Relaxed crystal structures

PdSiS3 (Pmma), relaxed in rev-vdW-DF2:
{"group": "Pmma", "cell": {"a": 11.958, "b": 3.379, "c": 5.266}, "sites": [["Pd", "2b", 0, 0.5, 0], ["Si", "2e", 0.25, 0, 0.9622], ["S", "2f", 0.25, 0.5, 0.7025], ["S", "4i", 0.1029, 0, 0.206]]}

PdSiS3 (C2/m), relaxed in rev-vdW-DF2:
{"group": "C2/m", "cell": {"a": 14.052, "b": 3.422, "c": 9.032, "beta": 107.2}, "sites": [["Pd", "4i", 0.1105, 0, 0.4738], ["Si", "4i", 0.4153, 0, 0.1935], ["S", "4i", 0.1271, 0, 0.9603], ["S", "4i", 0.3241, 0, 0.3476], ["S", "4i", 0.4251, 0, 0.7112]]}

Pd3As2S6 (R3), relaxed in rev-vdW-DF2:
{"group": "R3", "cell": {"a": 13.205, "c": 9.33}, "sites": [["Pd", "9b", 0.1667, 0.0523, 0.1004], ["Pd", "9b", 0.8361, 0.9468, 0.7995], ["As", "3a", 0, 0, 0.3961], ["As", "9b", 0.338, 0.1085, 0.805], ["S", "9b", 0.1113, 0.1603, 0.2516], ["S", "9b", 0.8828, 0.8241, 0.6594], ["S", "9b", 0.2194, 0.9452, 0.9469], ["S", "9b", 0.7883, 0.0624, 0.9451]]}

Pd3Al2S6 (Im-3m), relaxed in rev-vdW-DF2:
{"group": "Im-3m", "cell": {"a": 9.723}, "sites": [["Al", "8c", 0.25, 0.25, 0.25], ["Pd", "12e", 0.2429, 0, 0], ["S", "24h", 0, 0.2404, 0.2404]]}

Pd3Sc2S6 (Im-3m), relaxed in rev-vdW-DF2:
{"group": "Im-3m", "cell": {"a": 10.073}, "sites": [["Sc", "8c", 0.25, 0.25, 0.25], ["Pd", "12e", 0.2382, 0, 0], ["S", "24h", 0, 0.2367, 0.2367]]}

Pd3Si2S6 (R-3m), relaxed in rev-vdW-DF2:
{"group": "R-3m", "cell": {"a": 7.031, "c": 20.698}, "sites": [["Pd", "9d", 0.5, 0, 0.5], ["Si", "6c", 0, 0, 0.057], ["S", "18h", 0.158, 0.842, 0.1031]]}

Lu2Pd3S6 (Im-3m), relaxed in rev-vdW-DF2:
{"group": "Im-3m", "cell": {"a": 10.431}, "sites": [["Lu", "8c", 0.25, 0.25, 0.25], ["Pd", "12e", 0.2306, 0, 0], ["S", "24h", 0, 0.2292, 0.2292]]}

PdSiS3 (Pbam), no spin, relaxed in rev-vdW-DF2:
{"group": "Pbam", "cell": {"a": 9.17, "b": 13.476, "c": 3.42}, "sites": [["Pd", "4g", 0.9216, 0.1103, 0], ["Si", "4h", 0.2654, 0.0788, 0.5], ["S", "4g", 0.3963, 0.1241, 0], ["S", "4h", 0.0727, 0.1695, 0.5], ["S", "4h", 0.7525, 0.08, 0.5]]}

PdSnS3 (Pbam), relaxed in r2SCAN+rVV10:
{"group": "Pbam", "cell": {"a": 9.462, "b": 14.048, "c": 3.591}, "sites": [["Pd", "4g", 0.9127, 0.1212, 0], ["Sn", "4h", 0.2685, 0.0727, 0.5], ["S", "4g", 0.4152, 0.1271, 0], ["S", "4h", 0.0564, 0.1694, 0.5], ["S", "4h", 0.7544, 0.0989, 0.5]]}

PdSiS3 (Pbam), relaxed in rev-vdW-DF2:
{"group": "Pbam", "cell": {"a": 9.17, "b": 13.476, "c": 3.42}, "sites": [["Pd", "4g", 0.9215, 0.1103, 0], ["Si", "4h", 0.2653, 0.0788, 0.5], ["S", "4g", 0.3963, 0.1241, 0], ["S", "4h", 0.0727, 0.1695, 0.5], ["S", "4h", 0.7526, 0.08, 0.5]]}

Pd3Sc2S6 (C2/m), relaxed in rev-vdW-DF2:
{"group": "C2/m", "cell": {"a": 7.086, "b": 10.573, "c": 6.139, "beta": 111.02}, "sites": [["Sc", "4g", 0, 0.3323, 0], ["Pd", "2c", 0, 0, 0.5], ["Pd", "4h", 0, 0.3367, 0.5], ["S", "4i", 0.3664, 0, 0.2185], ["S", "8j", 0.3873, 0.3316, 0.2358]]}

Pd3Sc2S6 (P63/mmc), relaxed in rev-vdW-DF2:
{"group": "P6_3/mmc", "cell": {"a": 6.883, "c": 11.755}, "sites": [["Sc", "2b", 0, 0, 0.25], ["Sc", "2c", "1/3", "2/3", 0.25], ["Pd", "6g", 0.5, 0, 0], ["S", "12k", 0.1707, 0.3414, 0.1096]]}

Pd3Sc2S6 (I-43m), relaxed in r2SCAN+rVV10:
{"group": "I-43m", "cell": {"a": 10.065}, "sites": [["Pd", "12e", 0.2374, 0, 0], ["Sc", "8c", 0.2393, 0.2393, 0.2393], ["S", "24g", 0.2358, 0.2358, 0.9935]]}

PdSiS3 (Pmma), relaxed in rev-vdW-DF2:
{"group": "Pmma", "cell": {"a": 7.218, "b": 3.424, "c": 8.335}, "sites": [["Pd", "2b", 0, 0.5, 0], ["Si", "2e", 0.25, 0, 0.3125], ["S", "2f", 0.25, 0.5, 0.4728], ["S", "4i", -0.0137, 0, 0.1905]]}

PdSiS3 (Cmmm), relaxed in rev-vdW-DF2:
{"group": "Cmmm", "cell": {"a": 7.356, "b": 16.593, "c": 3.422}, "sites": [["Pd", "4g", 0.2274, 0, 0], ["Si", "4j", 0, 0.1598, 0.5], ["S", "4i", 0, 0.2405, 0], ["S", "8q", 0.246, 0.4046, 0.5]]}
